Relaxed structures from a DFT study of a Ge dangling bond (backed by three Ge) near the interface of HfO2 on Ge(001)

They can include metastable forms and reference structures, such as a clean host or a free molecule. Learned potentials proposed many of the starting structures, and made any amorphous part.

A periodic cell (Ge176H7Hf74O172, charge +1), relaxed in HSE06:
429
Lattice="11.3521 11.3521 0 -11.3521 11.3521 0 -0.0988 -0.4446 27.7928" pbc="T T T"
Ge 0.344 2.428 0.483
Ge -3.221 5.525 0.545
Ge -5.507 7.957 0.511
Ge 5.843 7.958 0.512
Ge -0.27 8.756 0.462
Ge 0.34 13.785 0.487
Ge -0.271 20.111 0.464
Ge 3.275 5.003 0.622
Ge -8.706 11.397 0.62
Ge 2.645 11.403 0.618
Ge 3.276 16.355 0.634
Ge -3.225 16.877 0.551
Ge -2.572 11.264 0.706
Ge 8.778 11.268 0.706
Ge -6.262 14.597 0.653
Ge 5.091 14.598 0.656
Ge -1.544 7.017 1.69
Ge -4.279 9.776 1.733
Ge 7.072 9.777 1.733
Ge -1.544 18.37 1.692
Ge 1.456 4.076 1.933
Ge 4.19 6.886 1.938
Ge -7.16 12.729 1.929
Ge 4.193 12.73 1.931
Ge 1.454 15.431 1.941
Ge 4.193 18.24 1.942
Ge 1.293 9.894 1.977
Ge 1.294 21.244 1.981
Ge -1.267 1.38 2.079
Ge -1.269 12.729 2.082
Ge -4.438 15.445 2.052
Ge 6.918 15.448 2.05
Ge -0.064 5.595 3.152
Ge -5.691 11.231 3.201
Ge 5.662 11.232 3.201
Ge -0.064 16.953 3.161
Ge -2.874 8.407 3.261
Ge 2.774 8.407 3.264
Ge -2.874 19.761 3.262
Ge 2.775 19.76 3.268
Ge -8.575 14.027 3.446
Ge 2.777 14.027 3.449
Ge -2.865 14.095 3.356
Ge 8.49 14.097 3.353
Ge 5.622 5.599 3.464
Ge 0.012 11.253 3.528
Ge 5.625 16.952 3.465
Ge 0.012 22.607 3.527
Ge -1.442 4.226 4.704
Ge 1.353 6.97 4.654
Ge -7.117 9.84 4.675
Ge 4.236 9.838 4.67
Ge -4.279 12.609 4.698
Ge 7.078 12.612 4.695
Ge -1.445 15.578 4.706
Ge 1.357 18.33 4.666
Ge -4.273 7.046 4.773
Ge 7.079 7.045 4.771
Ge -1.487 9.797 4.766
Ge -7.15 15.485 4.801
Ge 4.204 15.487 4.802
Ge -1.486 21.152 4.765
Ge -9.933 12.67 4.911
Ge 1.418 12.667 4.912
Ge 2.771 5.587 6.128
Ge -0.025 8.378 6.126
Ge -5.677 14.059 6.138
Ge 5.677 14.058 6.135
Ge 2.776 16.94 6.134
Ge -0.026 19.742 6.137
Ge -0.043 2.8 6.185
Ge -2.843 5.624 6.167
Ge -5.708 8.46 6.159
Ge 5.645 8.46 6.155
Ge -8.474 11.23 6.213
Ge -2.882 11.243 6.162
Ge 2.88 11.225 6.209
Ge 8.472 11.245 6.159
Ge -0.043 14.153 6.184
Ge -2.845 16.978 6.169
Ge -4.27 4.161 7.538
Ge -7.147 7.011 7.537
Ge 4.2 7.008 7.526
Ge 1.4 9.795 7.544
Ge -4.272 15.512 7.54
Ge -1.466 1.341 7.559
Ge 1.396 4.209 7.598
Ge -1.42 7.015 7.607
Ge -9.954 9.813 7.561
Ge -4.28 9.857 7.597
Ge 7.077 9.857 7.591
Ge -7.061 12.676 7.614
Ge -1.469 12.695 7.555
Ge 4.296 12.674 7.607
Ge 1.396 15.561 7.597
Ge -1.418 18.367 7.608
Ge -5.707 5.586 8.941
Ge 5.638 5.595 8.932
Ge -0.017 11.253 8.925
Ge -0.023 -0.082 8.958
Ge -2.85 2.781 8.983
Ge 2.848 2.786 8.983
Ge -0.002 5.614 9.034
Ge -8.561 8.393 8.985
Ge 2.802 8.396 8.981
Ge -2.816 8.474 9.013
Ge 8.533 8.474 9.007
Ge -5.65 11.268 9.04
Ge 5.704 11.264 9.031
Ge -2.844 14.141 8.985
Ge 2.847 14.128 8.97
Ge -0.007 16.959 9.035
Ge 1.402 1.356 10.343
Ge -4.274 7.026 10.331
Ge 7.078 7.016 10.314
Ge -7.125 9.815 10.345
Ge 4.24 9.812 10.348
Ge 1.399 12.678 10.302
Ge -1.398 4.165 10.413
Ge 4.243 4.219 10.429
Ge -4.217 12.718 10.418
Ge 7.134 12.71 10.419
Ge -1.397 15.515 10.426
Ge 4.235 15.566 10.424
Ge 1.38 7.046 10.471
Ge -1.387 9.898 10.462
Ge 9.969 9.88 10.474
Ge 1.375 18.391 10.474
Ge -5.721 8.39 11.748
Ge 5.657 8.394 11.741
Ge -8.556 11.249 11.7
Ge 2.809 11.259 11.681
Ge -2.825 17.024 11.738
Ge -2.813 5.648 11.757
Ge 0.039 14.038 11.798
Ge -5.661 14.125 11.798
Ge 5.67 14.101 11.788
Ge 0.011 2.736 11.853
Ge 2.779 5.622 11.877
Ge -2.731 11.398 11.883
Ge 8.608 11.376 11.88
Ge 2.753 16.935 11.872
Ge 0.052 8.522 11.954
Ge 0.016 19.827 11.976
Ge -4.312 9.959 13.021
Ge -4.138 4.106 13.125
Ge 7.068 9.927 13.054
Ge -7.189 12.694 13.066
Ge 4.15 12.694 13.084
Ge -4.091 15.461 13.124
Ge -7.158 7.004 13.23
Ge 4.233 7.017 13.235
Ge 1.409 4.185 13.344
Ge -1.454 7.123 13.325
Ge -9.859 9.962 13.329
Ge 1.511 9.996 13.326
Ge 1.335 15.493 13.271
Ge -1.446 18.36 13.33
Ge -1.268 1.33 13.443
Ge -1.273 12.725 13.437
Ge -0.652 5.06 14.299
Ge -5.476 5.678 14.332
Ge -5.443 17.023 14.327
Ge -5.828 11.231 14.402
Ge 5.531 11.221 14.392
Ge -3.202 8.426 14.512
Ge 8.212 8.383 14.522
Ge -0.524 16.45 14.509
Ge -2.359 3.211 14.579
Ge -8.139 8.78 14.611
Ge 3.217 8.785 14.594
Ge -8.631 13.882 14.621
Ge 2.694 13.93 14.599
Ge -2.252 14.674 14.569
O -4.545 7.222 14.706
O 6.815 7.227 14.71
Ge 0.384 11.533 14.937
Ge -10.957 11.504 14.955
O -6.916 10.033 15.208
O 4.44 10.029 15.207
H -5.031 11.951 15.495
H 6.316 11.955 15.49
O 1.611 12.768 15.548
O -9.742 12.756 15.552
O -7.43 14.455 15.685
O 3.901 14.473 15.681
H -0.075 16.685 15.941
O -5.461 5.272 16.047
O -5.453 16.621 16.047
O 3.1 5.622 16.144
O -8.663 8.437 16.21
O 2.671 8.43 16.184
O -3.318 8.836 16.216
O 8.045 8.834 16.222
O -2.689 14.427 16.248
O 3.09 16.994 16.167
O -2.681 3.053 16.276
O -0.285 10.774 16.342
O -0.298 22.134 16.365
O -2.804 5.949 16.67
O -2.825 17.324 16.694
Hf -4.656 7.155 16.879
Hf 6.694 7.16 16.878
O 0.191 7.761 16.856
O 0.197 19.133 16.904
O -6.317 8.034 17.247
O 5.016 8.026 17.244
Hf 4.138 4.375 17.301
Hf 1.978 6.779 17.312
Hf 4.126 15.733 17.3
O -9.106 10.628 17.399
O 2.25 10.625 17.389
O -6.974 12.047 17.433
O 4.377 12.05 17.42
Hf 1.983 18.148 17.356
Hf -3.779 4.23 17.538
Hf -7.14 9.832 17.501
Hf 4.211 9.827 17.49
O -5.474 14.403 17.463
O 5.878 14.405 17.463
Hf -3.774 15.582 17.517
O -3.092 11.898 17.553
O 8.254 11.902 17.558
O 2.388 3.222 17.841
O 0.359 5.526 17.776
O -5.141 10.393 17.787
O 6.206 10.388 17.787
O 2.383 14.586 17.847
Hf 0.539 9.545 17.868
Hf -8.879 12.543 17.942
Hf 2.469 12.549 17.907
O 0.376 16.939 17.927
Hf 0.532 20.913 17.903
Hf -5.049 12.507 18.029
Hf 6.293 12.503 18.024
Hf -1.366 6.781 18.065
Hf -3.089 9.904 18.137
Hf 8.257 9.905 18.135
Hf -1.382 18.15 18.101
O -1.372 8.834 18.344
O -5.314 5.631 18.385
O -5.333 16.984 18.388
O -1.38 20.194 18.383
O -3.632 7.774 18.546
O 0.474 1.261 18.646
O 7.71 7.778 18.555
O 0.475 12.623 18.636
Hf -1.609 1.557 18.681
O 2.98 5.553 18.704
Hf -1.613 12.909 18.681
O 3.013 16.921 18.723
O 1.994 8.22 18.792
O 2.01 19.597 18.818
O -0.878 3.527 18.921
O -0.881 14.877 18.924
O -2.85 5.285 19.016
O -3.347 14.072 18.995
O 8.008 14.079 19.003
O -2.857 16.629 19.017
Hf 1.027 4.104 19.087
Hf 1.026 15.432 19.119
O -1.604 11.038 19.419
O 9.744 11.045 19.422
O -7.281 9.865 19.545
O 4.064 9.856 19.535
O 0.93 10.249 19.796
O -10.424 10.26 19.825
O -5.591 12.24 19.916
O 5.754 12.237 19.908
O -8.483 12.409 19.903
O 2.864 12.414 19.879
O -7.05 15.001 19.903
O 4.297 15.002 19.915
Hf -4.426 6.506 19.956
O -0.951 6.662 20.005
Hf -4.433 17.85 19.954
O -1.003 18.032 20.048
O -3.798 10.115 20.052
O 7.55 10.116 20.054
Hf -2.225 3.989 20.493
Hf -2.23 15.339 20.497
O 5.976 8.148 20.595
O -5.374 8.151 20.593
Hf 0.85 0.796 20.734
O 1.383 5.316 20.742
Hf 3.467 5.374 20.707
Hf -8.913 9.084 20.682
Hf 2.434 9.074 20.66
Hf 0.855 12.133 20.71
Hf 3.467 16.729 20.722
O -1.355 1.853 20.79
O 1.198 2.823 20.76
Hf -5.685 10.236 20.759
Hf 5.661 10.229 20.751
O -1.366 13.2 20.789
O 1.191 14.16 20.786
O 1.385 16.66 20.762
Hf -6.903 13.393 20.984
Hf 4.442 13.387 20.979
Hf -2.192 10.346 21.237
Hf 9.157 10.344 21.237
O 3.358 7.301 21.25
O 3.358 18.658 21.268
O -3.407 5.484 21.36
O -5.929 5.753 21.443
O 5.416 5.75 21.445
O -3.416 16.829 21.362
O -0.829 4.529 21.825
O -0.831 15.873 21.831
Hf -0.485 6.729 21.91
Hf -0.489 18.081 21.931
O 0.84 8.341 22.007
O -1.99 8.496 21.954
O 1.941 10.846 22.028
O -9.415 10.854 22.048
O 0.842 19.692 22.02
O -1.987 19.858 21.977
O -3.265 3.112 22.108
O -7.253 9.528 22.071
O 4.095 9.521 22.063
O -3.269 14.461 22.114
O -0.535 11.157 22.179
O 10.808 11.157 22.189
O 5.342 11.669 22.342
Hf -6.27 7.705 22.391
Hf 5.076 7.701 22.387
O -6.008 11.675 22.351
Hf 1.039 3.98 22.463
O 3.072 4.405 22.466
O -3.157 11.593 22.475
O 8.192 11.596 22.472
O -8.177 13.115 22.522
O 3.174 13.11 22.52
Hf 1.038 15.328 22.483
O 3.071 15.754 22.482
O -5.998 14.479 22.6
O 5.356 14.477 22.598
Hf -4.596 4.556 22.738
Hf -4.598 15.91 22.744
Hf -1.825 1.849 22.829
O -4.643 9.29 22.765
O 6.706 9.288 22.768
Hf -1.824 13.205 22.832
O 0.232 2.129 23.247
O 0.224 13.485 23.274
O 0.812 5.85 23.399
O -4.65 6.741 23.389
O 6.699 6.742 23.39
Hf 0.582 9.832 23.357
Hf -7.816 11.243 23.368
Hf 3.535 11.239 23.358
O 0.805 17.193 23.418
Hf 0.579 21.183 23.367
O -1.829 6.462 23.478
O -1.837 17.811 23.487
Hf -3.053 8.152 23.751
Hf 8.294 8.154 23.758
Hf -4.689 11.115 23.937
Hf 6.661 11.114 23.931
Hf -7.57 14.597 23.975
Hf 3.788 14.591 23.979
O -6.811 7.498 24.341
O 4.537 7.501 24.339
O -8.97 9.771 24.285
O 2.381 9.771 24.277
O -1.042 9.048 24.394
O -1.039 20.396 24.412
O -1.912 3.36 24.458
O -1.922 14.715 24.464
O 1.767 3.699 24.555
O 1.775 15.046 24.572
O -4.086 4.643 24.688
O -6.449 10.456 24.716
O 4.9 10.455 24.711
O -1.973 12.262 24.683
O 9.383 12.265 24.683
O -4.093 16 24.696
O 4.729 4.756 24.875
O 2.965 12.744 24.92
O -8.393 12.752 24.922
O 6.811 12.903 24.943
O 4.737 16.102 24.883
O -3.386 9.878 24.963
O 7.966 9.884 24.963
O -11.047 11.197 25.03
O 0.305 11.191 25.03
O -4.541 12.902 24.95
Hf 0.986 1.767 25.12
Hf -2.106 5.354 25.113
Hf 0.993 13.112 25.134
Hf -2.112 16.706 25.124
Hf -5.367 6.288 25.31
Hf 5.98 6.291 25.31
Hf 1.411 5.718 25.369
Hf 1.407 17.064 25.384
O -3.306 7.009 25.529
O -3.313 18.364 25.536
Hf -7.768 8.821 25.61
Hf 3.584 8.826 25.607
Hf -1.575 10.548 25.617
Hf 9.777 10.551 25.621
O 2.131 7.492 25.79
Hf -2.969 13.635 25.817
Hf 8.382 13.638 25.811
O 2.133 18.838 25.796
O -0.39 5.674 26.067
O -0.396 17.024 26.081
O -0.3 2.357 26.642
O -0.309 13.707 26.647
O -6.169 7.807 26.678
O 5.179 7.809 26.679
O 2.487 4.847 26.87
O 2.485 16.198 26.884
O -2.79 4.105 26.962
H 0.321 7.93 26.955
H -5.87 13.747 27.045
H 5.479 13.753 27.045
O -2.794 15.456 26.968
H 0.32 19.287 26.956
O -2.787 11.852 27.054
O 8.564 11.858 27.054
O -8.041 9.934 27.258
O 3.307 9.941 27.253
O -4.703 6.045 27.643
O -1.467 9.693 27.61
O 9.884 9.697 27.613
O -9.873 12.179 27.621
O 1.481 12.19 27.619
O -4.707 17.397 27.647

A periodic cell (Ge176H7Hf74O172, net moment 1 μB), relaxed in HSE06:
429
Lattice="11.3521 11.3521 0 -11.3521 11.3521 0 -0.0988 -0.4446 27.7928" pbc="T T T"
Ge -0.296 8.819 0.411
Ge 0.289 2.313 0.47
Ge -3.156 5.495 0.54
Ge -5.428 7.938 0.483
Ge 5.815 7.929 0.519
Ge 0.399 13.825 0.521
Ge -0.262 20.077 0.465
Ge 8.772 11.227 0.62
Ge -8.718 11.302 0.649
Ge 2.661 11.39 0.629
Ge -3.259 16.855 0.593
Ge 3.251 4.937 0.657
Ge -2.61 11.328 0.686
Ge -6.273 14.556 0.678
Ge 5.132 14.589 0.675
Ge 3.337 16.345 0.67
Ge -1.512 7.027 1.655
Ge -4.263 9.782 1.738
Ge 7.073 9.753 1.705
Ge -1.556 18.352 1.697
Ge 1.402 4.005 1.906
Ge 4.152 6.86 1.932
Ge -7.18 12.677 1.932
Ge 4.212 12.722 1.935
Ge 4.25 18.241 1.938
Ge 1.266 9.908 1.968
Ge 1.498 15.447 1.98
Ge 1.284 21.182 2.018
Ge -1.327 1.329 2.062
Ge -1.267 12.756 2.063
Ge -4.47 15.426 2.088
Ge 6.933 15.477 2.064
Ge -0.064 5.579 3.134
Ge -2.852 8.398 3.248
Ge 2.744 8.4 3.25
Ge -5.697 11.211 3.213
Ge 5.67 11.207 3.193
Ge -0.069 16.944 3.17
Ge 8.475 14.082 3.345
Ge -2.894 19.746 3.259
Ge 2.792 19.725 3.279
Ge -8.606 13.992 3.437
Ge -2.868 14.093 3.367
Ge 5.579 5.589 3.477
Ge -0.006 11.266 3.52
Ge 2.803 14.018 3.468
Ge 5.639 16.949 3.49
Ge -0.022 22.582 3.515
Ge 1.338 6.957 4.649
Ge -1.453 4.213 4.69
Ge -7.127 9.824 4.687
Ge 4.22 9.825 4.657
Ge -4.283 12.599 4.7
Ge 7.068 12.602 4.691
Ge -1.453 15.575 4.718
Ge 1.357 18.309 4.672
Ge 4.163 4.112 4.803
Ge -4.259 7.048 4.777
Ge 7.049 7.036 4.769
Ge -1.489 9.797 4.763
Ge 9.842 9.784 4.767
Ge 4.214 15.484 4.822
Ge -9.969 12.644 4.905
Ge 1.412 12.665 4.91
Ge 2.748 5.583 6.137
Ge -0.036 8.369 6.126
Ge -5.697 14.049 6.132
Ge 5.678 14.043 6.143
Ge 2.766 16.926 6.141
Ge -0.042 19.729 6.126
Ge -0.06 2.792 6.182
Ge -2.844 5.609 6.168
Ge -5.713 8.447 6.16
Ge 5.617 8.45 6.159
Ge -8.504 11.215 6.212
Ge -2.89 11.233 6.163
Ge 2.867 11.212 6.205
Ge 8.457 11.241 6.163
Ge -0.051 14.144 6.189
Ge -2.869 16.974 6.168
Ge -4.275 4.148 7.545
Ge 4.171 7.008 7.545
Ge 1.388 9.785 7.549
Ge -4.296 15.508 7.539
Ge 4.194 18.351 7.536
Ge -1.486 1.342 7.568
Ge 1.368 4.205 7.601
Ge -1.432 7.007 7.609
Ge -4.293 9.848 7.59
Ge 7.051 9.856 7.587
Ge -7.089 12.67 7.604
Ge -1.479 12.685 7.56
Ge 4.283 12.662 7.604
Ge 1.385 15.553 7.598
Ge -1.445 18.37 7.601
Ge 1.365 21.15 7.558
Ge -5.726 5.57 8.939
Ge 5.609 5.583 8.94
Ge -0.036 11.236 8.934
Ge -0.05 -0.095 8.959
Ge -2.857 2.785 9.009
Ge 2.824 2.782 8.978
Ge -0.022 5.61 9.047
Ge 2.773 8.399 9.016
Ge -2.85 8.456 9.005
Ge 8.501 8.477 9.007
Ge -5.674 11.258 9.016
Ge 5.684 11.255 9.041
Ge -2.861 14.135 8.981
Ge 2.839 14.121 8.964
Ge -0.027 16.962 9.011
Ge 2.774 19.742 8.974
Ge 1.374 1.349 10.325
Ge -4.298 7 10.329
Ge 7.036 7.028 10.314
Ge -7.146 9.815 10.332
Ge 1.39 12.681 10.29
Ge -1.423 4.186 10.446
Ge 4.205 4.219 10.442
Ge 4.217 9.827 10.383
Ge -4.257 12.712 10.394
Ge 7.116 12.697 10.427
Ge -1.408 15.529 10.407
Ge 4.228 15.545 10.43
Ge 1.347 7.039 10.502
Ge -1.425 9.872 10.453
Ge 9.919 9.89 10.487
Ge 1.354 18.385 10.452
Ge -5.758 8.37 11.725
Ge -8.548 11.277 11.679
Ge 2.789 11.301 11.71
Ge -2.843 17.038 11.709
Ge 0.013 2.733 11.827
Ge -2.847 5.677 11.792
Ge 5.616 8.383 11.778
Ge -2.795 11.374 11.845
Ge -5.694 14.106 11.79
Ge 0.032 14.051 11.772
Ge 5.68 14.098 11.812
Ge 2.732 16.928 11.85
Ge 2.751 5.612 11.914
Ge 8.559 11.378 11.931
Ge 0.004 19.833 11.942
Ge -0.039 8.488 11.973
Ge -4.358 9.924 13.006
Ge -4.104 4.077 13.149
Ge 7.002 9.917 13.115
Ge -7.209 12.703 13.111
Ge 4.173 12.706 13.146
Ge -4.118 15.471 13.072
Ge -7.175 6.968 13.221
Ge 1.306 4.199 13.327
Ge 4.175 7.035 13.299
Ge -9.854 9.965 13.265
Ge 1.45 9.984 13.262
Ge -1.339 12.743 13.342
Ge 1.336 15.496 13.276
Ge -1.447 18.363 13.295
Ge -1.292 1.386 13.429
Ge -1.486 7.048 13.399
Ge -5.514 5.598 14.343
Ge -5.454 17.017 14.311
Ge -5.872 11.176 14.413
Ge -3.303 8.38 14.52
Ge 8.227 8.367 14.515
Ge 5.403 11.125 14.498
Ge -2.29 14.676 14.511
Ge -0.553 16.444 14.476
Ge 2.676 2.604 14.609
Ge -2.243 3.332 14.605
Ge -8.19 8.75 14.581
Ge 3.062 8.79 14.634
Ge -0.526 5.166 14.664
O -4.641 7.157 14.688
O 6.845 7.199 14.709
Ge 2.668 13.919 14.659
Ge -10.96 11.518 14.849
Ge 0.292 11.554 14.795
O -6.979 9.99 15.228
O 4.175 10.077 15.29
H -5.063 11.869 15.519
O -9.741 12.742 15.539
O 1.526 12.738 15.464
H 6.193 11.8 15.626
O -7.548 14.515 15.764
O 2.092 8.269 15.948
H -0.095 16.692 15.897
O -5.394 16.565 16.024
O -3.796 8.931 16.134
O 3.564 14.137 16.137
O 5.811 16.574 16.076
O 8.128 8.808 16.235
O -0.412 10.978 16.247
O -2.745 14.404 16.189
O 2.55 19.758 16.154
O -0.297 22.12 16.238
O -2.701 3.052 16.28
O 3.028 16.897 16.327
O 3.244 5.802 16.37
O -2.932 6.01 16.67
O -2.808 17.306 16.679
Hf 6.63 7.136 16.855
Hf -4.799 7.154 16.875
O 5.097 8.275 16.993
O 0.021 19.193 16.982
O -6.494 7.976 17.318
Hf 4.066 4.395 17.412
O -1.58 8.847 17.412
O -7.058 12.023 17.381
Hf -3.851 15.543 17.429
Hf 1.912 18.194 17.385
Hf -3.809 4.262 17.491
Hf 2.102 7.02 17.549
Hf -7.248 9.807 17.527
O -9.21 10.6 17.508
O 2.225 10.635 17.459
O 8.168 11.869 17.488
O -5.554 14.398 17.49
Hf 4.009 15.69 17.546
O -3.201 11.877 17.553
O 4.434 11.993 17.59
O 5.823 14.431 17.554
O 0.288 5.696 17.694
Hf 2.518 12.633 17.683
Hf -8.956 12.586 17.822
O 2.252 3.282 17.858
Hf 4.206 9.848 17.9
O -5.272 10.361 17.859
O 0.339 16.923 17.861
Hf 0.365 20.994 17.912
Hf -3.225 9.848 18.035
Hf 0.242 10.014 17.994
Hf -5.135 12.486 18.005
Hf -1.413 6.932 18.07
Hf 8.179 9.834 18.089
O 2.208 14.63 18.137
Hf -1.426 17.94 18.148
O 0.482 8.051 18.19
O 6.272 10.379 18.217
Hf 6.357 12.56 18.15
O -5.365 5.647 18.441
O 5.855 5.717 18.352
Hf -1.56 1.475 18.47
O -3.673 7.784 18.532
O 7.66 7.758 18.522
O 0.499 1.204 18.632
O 9.991 10.735 18.644
O 0.463 12.377 18.571
Hf -1.647 12.854 18.608
O -0.896 3.454 18.823
O 3.029 8.354 18.791
O 2.813 5.528 18.857
O 8.006 13.998 18.919
O -3.369 14.078 18.918
O -0.899 14.755 18.89
O 2.886 16.993 18.866
O 1.914 19.639 18.85
Hf 0.931 4.27 19.022
O -2.83 5.246 19.005
O -3.023 16.601 18.962
O -1.235 19.741 19.049
O -1.48 10.752 19.1
Hf 0.886 15.576 19.299
O -7.356 9.865 19.573
O -8.528 12.443 19.833
O 2.895 12.486 19.776
O 1.09 10.157 19.868
O 4.328 10.168 19.927
O -5.646 12.248 19.891
O -7.098 15.039 19.909
O 4.267 15.018 19.918
Hf -4.528 17.835 19.949
Hf -4.417 6.477 19.97
O -1.299 7.066 20.021
O -3.781 10.25 20.028
O 0.669 21.58 19.986
O 6.001 12.346 20.086
O -1.001 17.188 20.119
O 8.074 10.085 20.161
Hf -2.317 3.821 20.422
Hf -2.282 15.342 20.441
O -1.371 1.501 20.524
O -5.356 8.155 20.578
O 6.087 8.207 20.643
Hf 1.059 12.09 20.628
O -1.604 12.913 20.639
Hf -1.355 20.983 20.648
O 1.196 3.011 20.654
Hf -8.942 9.073 20.7
Hf 2.71 9.139 20.745
Hf -5.693 10.235 20.738
Hf 0.985 0.972 20.779
Hf 3.392 5.37 20.81
O 1.212 5.564 20.828
O 1.112 14.121 20.83
Hf 3.471 16.74 20.825
Hf 4.444 13.334 20.937
Hf 6.173 10.303 20.996
Hf -6.927 13.403 20.962
O 1.338 16.667 21.002
Hf -2.161 10.715 21.138
O -3.564 5.209 21.288
O 3.389 7.295 21.327
O -3.475 16.803 21.33
O 3.295 18.677 21.337
O 5.373 5.74 21.419
O -5.967 5.791 21.48
O -0.915 4.606 21.578
Hf -0.351 6.806 21.693
O -1.988 19.486 21.864
O 0.64 19.62 21.912
O -1.957 8.975 21.983
O 2.038 10.868 22.042
O -0.903 15.376 21.999
Hf -0.491 17.836 21.979
O 0.906 8.367 22.066
O -7.28 9.527 22.053
O -9.512 10.806 22.062
O -3.342 14.45 22.081
O -3.119 2.932 22.172
O 10.578 10.836 22.222
O -0.422 11.331 22.178
O 4.118 9.458 22.299
O -6.091 11.703 22.322
Hf 0.802 3.982 22.449
Hf -6.248 7.717 22.397
Hf 5.124 7.709 22.44
O 7.822 11.442 22.406
O -8.302 13.099 22.386
O 2.842 4.443 22.514
O -3.196 11.728 22.506
O 5.304 11.661 22.462
Hf 9.346 12.614 22.48
O 3.171 13.162 22.533
O 5.413 14.404 22.509
O -6.14 14.523 22.583
Hf 1.107 15.188 22.609
O 3.128 15.763 22.572
O -4.726 9.325 22.735
Hf -4.634 15.87 22.746
O 0.205 1.932 22.789
Hf -4.554 4.432 22.834
O 6.682 9.195 22.861
Hf -1.739 13.376 22.863
O -1.843 6.688 23.077
O -4.54 6.732 23.33
Hf 0.541 9.891 23.331
O 6.69 6.633 23.409
Hf -7.912 11.24 23.373
Hf 3.547 11.229 23.418
Hf 0.536 21.064 23.421
O 0.273 13.508 23.519
O 0.72 17.043 23.5
O -1.847 17.657 23.518
O 0.415 5.742 23.588
Hf -3.002 8.318 23.601
Hf 8.335 8.102 23.721
Hf -4.737 11.175 23.881
Hf -7.747 14.559 23.951
Hf 3.924 14.555 23.969
Hf 6.642 11.162 24.074
O -8.965 9.644 24.232
O -6.684 7.474 24.363
O 4.539 7.453 24.366
O -1.045 9.12 24.432
O 2.31 9.822 24.357
O -1.069 20.287 24.432
O -1.148 3.5 24.535
O 1.595 3.639 24.502
O 9.594 12.379 24.541
O -1.992 14.759 24.491
O -3.487 4.442 24.603
O 5.27 16.033 24.605
Hf -1.641 5.535 24.701
O -6.518 10.474 24.696
O -2.08 12.365 24.677
O 1.949 15.036 24.661
Hf 0.57 1.824 24.849
O 4.886 10.436 24.824
O -8.668 12.724 24.762
O -4.174 15.894 24.76
O 4.587 4.705 24.877
O -3.428 9.949 24.911
O 8.017 9.892 24.913
O -4.735 12.926 24.927
O 7.013 12.977 24.886
O -11.047 11.109 24.961
O 3.137 12.76 24.961
O 0.259 11.267 25.084
Hf -2.145 16.689 25.221
Hf 5.919 6.218 25.322
Hf -5.117 6.378 25.275
O -3.102 7 25.344
Hf 1.138 13.084 25.294
Hf 1.438 5.677 25.444
Hf 1.402 17.001 25.459
O -3.354 18.345 25.518
Hf -2.721 2.626 25.564
Hf -7.722 8.794 25.589
Hf 3.585 8.827 25.603
Hf -1.631 10.646 25.598
Hf 9.767 10.581 25.6
O 2.189 18.764 25.726
O 2.165 7.436 25.775
Hf -3.173 13.698 25.759
O -0.345 5.829 26.174
O -0.409 17.008 26.154
O -0.429 2.172 26.642
O -6.044 7.823 26.637
O 5.149 7.761 26.686
O -0.146 13.852 26.689
O 2.456 4.738 26.891
H 0.306 8.041 26.9
O 8.589 11.748 26.942
O 2.631 16.217 26.884
O -2.869 11.932 27.044
O -2.83 15.428 27.012
H 0.381 19.228 26.996
O -2.754 3.895 27.135
H -5.874 13.737 27.063
H 5.492 13.769 27.052
O -8.061 9.848 27.259
O 3.299 9.883 27.288
O -4.573 6.066 27.554
O 9.918 9.641 27.575
O -1.51 9.763 27.583
O 1.531 12.21 27.606
O -9.95 12.028 27.718
O -4.732 17.364 27.659
